Relaxed surfaces of K2Sn2O3 (I213)

Miller indices refer to the conventional cell with roughly a = 8.4 Å. A slab's termination, or an adsorbate's site, needn't be the most stable one. Unless it was free, the lattice is the bulk crystal's, which may come from another functional.

A (201) slab (24 K, 36 O and 24 Sn atoms), relaxed in r2SCAN with the first 36 atoms held:
84
Lattice="8.3612 0 0 0 18.6962 0 0 0 26.8154" pbc="T T F"
O 4.181 17.825 11.411
O 2.09 3.613 11.475
Sn 2.048 8.394 11.482
Sn 6.313 8.47 11.519
O 6.271 3.866 11.601
Sn 2.132 17.705 11.557
Sn 6.229 17.78 11.595
O 0 8.35 11.665
K 0.078 5.574 12.369
K 4.103 15.061 12.438
O 6.412 0.935 12.473
K 4.103 5.505 12.508
O 6.129 10.283 12.473
K 0.078 14.992 12.577
O 0 12.216 13.281
O 6.271 16.7 13.344
Sn 6.229 2.786 13.351
Sn 2.132 2.861 13.389
Sn 6.313 12.096 13.427
O 4.181 2.741 13.534
Sn 2.048 12.171 13.464
O 2.09 16.953 13.471
K 4.258 18.661 14.238
O 1.949 4.674 14.342
K 8.283 9.452 14.308
O 2.232 14.022 14.342
K 4.258 9.383 14.447
K 8.283 18.592 14.377
O 4.181 6.607 15.151
O 2.09 11.091 15.214
Sn 2.048 15.873 15.221
Sn 2.132 6.487 15.296
Sn 6.229 6.562 15.334
O 6.271 11.344 15.341
Sn 6.313 15.948 15.258
O 0 15.828 15.404
Sn 6.519 1.634 7.244
Sn 6.132 10.337 7.803
O 3.806 14.848 8.097
O 6.493 18.588 8.081
O 5.697 12.043 8.622
K 4.262 17.348 8.573
K 8.11 16.715 8.732
K 3.994 7.569 8.866
O 6.299 2.68 8.951
K 0.172 7.581 8.952
Sn 5.451 14.066 9.06
Sn 2.344 14.208 9.395
O 6.333 9.26 9.493
Sn 6.324 4.606 9.659
Sn 1.993 4.67 9.709
O 8.327 4.919 9.696
O 2.133 9.346 9.748
O 4.014 13.59 10.435
O 1.925 15.97 10.463
K 8.231 1.963 10.636
O 2.293 6.506 10.593
K 0.058 11.087 10.565
K 4.089 11.053 10.622
K 4.332 1.946 10.724
K 0.151 13.011 16.091
K 4.238 3.87 16.25
K 8.269 3.904 16.193
O 6.474 8.451 16.222
K 4.05 12.994 16.179
O 8.195 1.367 16.381
O 6.106 17.684 16.352
O 6.313 5.61 17.067
O 4.146 10.038 17.12
Sn 6.173 10.286 17.106
Sn 2.143 10.351 17.156
O 2.153 5.697 17.322
Sn 6.524 0.749 17.42
Sn 1.27 0.891 17.756
K 4.352 7.375 17.863
K 8.174 7.388 17.949
O 2.118 12.277 17.864
K 3.929 16.938 18.083
O 1.516 2.914 18.193
K 0.081 16.305 18.243
O 7.986 0.109 18.719
O 2.313 15.065 18.734
Sn 1.952 4.62 19.013
Sn 2.339 13.323 19.571

A (310) slab (32 K, 48 O and 32 Sn atoms), relaxed in r2SCAN with the first 38 atoms held:
112
Lattice="13.8654 0 0 5.042 15.9441 0 0 0 26.1361" pbc="T T F"
Sn 6.945 4.336 11.138
Sn 9.466 12.309 11.138
O 8.866 3.773 11.612
O 11.387 11.745 11.612
O 2.478 5.645 11.746
O 4.999 13.617 11.746
O 10.041 7.786 11.88
O 12.562 15.758 11.88
Sn 10.676 3.245 12.434
Sn 11.937 7.143 12.354
Sn 13.197 11.217 12.434
Sn 14.458 15.115 12.354
K 3.852 3.248 12.505
O 11.472 5.141 12.452
K 4.925 7.13 12.456
K 6.373 11.22 12.505
O 13.993 13.113 12.452
K 7.446 15.102 12.456
O 6.345 4.719 13.068
O 8.866 12.691 13.068
K 7.54 2.082 13.631
K 10.061 10.054 13.631
O 13.737 0.04 13.684
K 8.894 5.875 13.68
Sn 1.954 6.003 13.702
O 16.258 8.013 13.684
K 11.415 13.847 13.68
Sn 4.475 13.975 13.702
Sn 0.643 1.945 13.782
Sn 3.164 9.917 13.782
O 2.564 1.382 14.256
O 5.085 9.354 14.256
O 10.041 3.253 14.39
O 12.562 11.225 14.39
O 3.739 5.395 14.524
O 6.26 13.367 14.524
Sn 5.634 4.751 14.998
Sn 8.155 12.723 14.998
Sn 13.348 3.207 7.658
Sn 15.104 11.019 7.77
O 2.772 1.557 8.101
K 8.758 15.145 8.316
K 5.047 2.465 8.418
Sn 13.284 6.759 8.492
Sn 15.767 14.67 8.488
O 12.551 4.826 8.573
K 6.452 6.778 8.613
K 7.697 10.537 8.587
O 14.853 12.737 8.657
Sn 4.185 9.367 8.991
O 6.115 0.097 9.199
O 15.126 6.273 9.164
O 8.562 8.108 9.183
O 16.232 10.161 9.231
O 17.554 14.07 9.176
O 13.772 2.271 9.347
K 8.504 1.367 9.803
Sn 1.833 1.532 9.806
Sn 3.059 5.674 9.772
K 10.225 5.698 9.845
K 11.067 9.359 9.838
Sn 5.564 13.617 9.761
O 3.967 7.628 9.91
K 12.615 13.787 9.855
O 6.461 15.429 9.895
O 12.574 7.202 10.411
O 15.07 15.162 10.367
K 12.676 0.329 10.97
O 6.164 2.477 11.014
K 13.806 4.428 11.011
K 16.314 12.456 11.01
Sn 5.669 0.42 11.105
K 15.186 8.296 11.052
Sn 8.199 8.38 11.131
O 8.676 10.413 11.057
Sn 4.411 0.807 15.046
Sn 6.948 8.784 14.988
K 11.452 0.803 15.135
O 5.197 2.781 15.131
K 12.53 4.714 15.074
K 13.946 8.802 15.126
O 7.715 10.718 15.079
K 15.013 12.781 15.174
O 16.563 10.322 15.734
O 14.017 2.345 15.76
O 9.959 5.736 16.229
K 3.869 7.754 16.243
O 12.411 13.549 16.239
K 2.647 3.2 16.345
K 5.15 11.263 16.279
Sn 13.235 15.473 16.343
K 6.325 15.753 16.331
Sn 9.583 3.606 16.363
Sn 12.101 11.555 16.376
O 15.231 14.968 16.805
O 3.843 0.807 16.948
O 12.747 6.876 16.885
O 6.503 8.748 16.938
O 13.907 10.845 16.947
O 11.394 3.08 16.984
Sn 10.802 7.27 17.148
K 7.469 6.447 17.513
O 15.352 8.201 17.452
K 8.584 10.25 17.549
O 12.658 0.406 17.59
Sn 15.704 10.303 17.63
K 6.091 2.131 17.728
Sn 13.187 2.409 17.662
K 10.339 14.637 17.816
O 7.42 0.075 18.043
Sn 14.183 6.894 18.321
Sn 16.117 15.497 18.497
